Relaxed structures: CH on BiBrTe

In the stack, the two sheets are strained by up to about 3% to share a cell.

The stack (Bi7Br7C42H42Te7), relaxed in r2SCAN+rVV10:
105
Lattice="11.4497 0 0 5.7248 9.9157 0 0 0 23.2162" pbc="T T F"
Br 4.907 0.945 7.019
Br 12.267 2.361 7.019
Br 8.177 3.777 7.019
Br 4.089 5.193 7.019
Br 11.45 6.61 7.02
Br 7.36 8.028 7.019
Br 14.721 9.443 7.019
Bi 0 0 8.828
Bi 7.361 1.417 8.829
Bi 3.271 2.833 8.828
Bi 10.632 4.249 8.828
Bi 6.542 5.666 8.828
Bi 13.903 7.083 8.828
Bi 9.813 8.499 8.827
Te 2.454 0.472 10.563
Te 9.814 1.889 10.564
Te 5.725 3.306 10.564
Te 13.084 4.722 10.563
Te 8.997 6.139 10.561
Te 4.908 7.556 10.563
Te 12.267 8.969 10.562
H 4.128 0.17 13.54
H 1.671 0.643 13.546
H 10.671 1.113 13.543
H 8.214 1.586 13.541
H 5.763 2.056 13.542
H 3.309 2.531 13.539
H 12.305 3.002 13.539
H 9.851 3.477 13.541
H 7.399 3.948 13.54
H 4.943 4.421 13.541
H 13.943 4.892 13.545
H 11.486 5.364 13.54
H 9.034 5.835 13.548
H 6.58 6.308 13.539
H 4.125 6.779 13.544
H 13.123 7.252 13.54
H 10.669 7.725 13.539
H 8.215 8.197 13.539
H 5.764 8.671 13.541
H 14.758 9.142 13.539
H 12.305 9.616 13.546
C 4.127 0.17 14.648
C 10.67 1.114 14.65
C 8.215 1.586 14.648
C 5.762 2.058 14.65
C 3.309 2.531 14.647
C 12.305 3.003 14.648
C 9.851 3.476 14.649
C 7.398 3.948 14.648
C 4.944 4.42 14.649
C 11.487 5.364 14.648
C 6.58 6.308 14.648
C 13.123 7.252 14.648
C 10.669 7.725 14.647
C 8.216 8.197 14.648
C 5.763 8.67 14.649
C 14.758 9.141 14.647
C 1.672 0.642 14.652
C 13.941 4.892 14.651
C 9.034 5.836 14.654
C 4.126 6.78 14.651
C 12.305 9.614 14.652
C 0.31 0.17 15.114
C 9.306 0.642 15.111
C 6.853 1.114 15.114
C 4.399 1.587 15.111
C 1.946 2.059 15.112
C 10.942 2.531 15.111
C 8.488 3.003 15.111
C 6.035 3.475 15.111
C 3.582 3.947 15.113
C 12.578 4.419 15.111
C 10.124 4.892 15.113
C 7.67 5.364 15.113
C 5.217 5.836 15.112
C 14.213 6.308 15.114
C 11.76 6.781 15.111
C 9.306 7.253 15.112
C 6.853 7.725 15.111
C 15.849 8.197 15.111
C 13.395 8.669 15.112
C 10.942 9.141 15.112
C 8.488 9.613 15.112
H 0.309 0.169 16.22
H 9.306 0.642 16.218
H 6.854 1.116 16.22
H 4.398 1.587 16.218
H 1.946 2.061 16.218
H 10.942 2.532 16.218
H 8.488 3.003 16.218
H 6.035 3.476 16.218
H 3.582 3.946 16.219
H 12.576 4.419 16.218
H 10.126 4.89 16.22
H 7.668 5.363 16.219
H 5.218 5.836 16.218
H 14.212 6.309 16.22
H 11.759 6.781 16.217
H 9.307 7.255 16.219
H 6.853 7.724 16.217
H 15.848 8.198 16.218
H 13.397 8.668 16.218
H 10.94 9.141 16.219
H 8.489 9.612 16.218
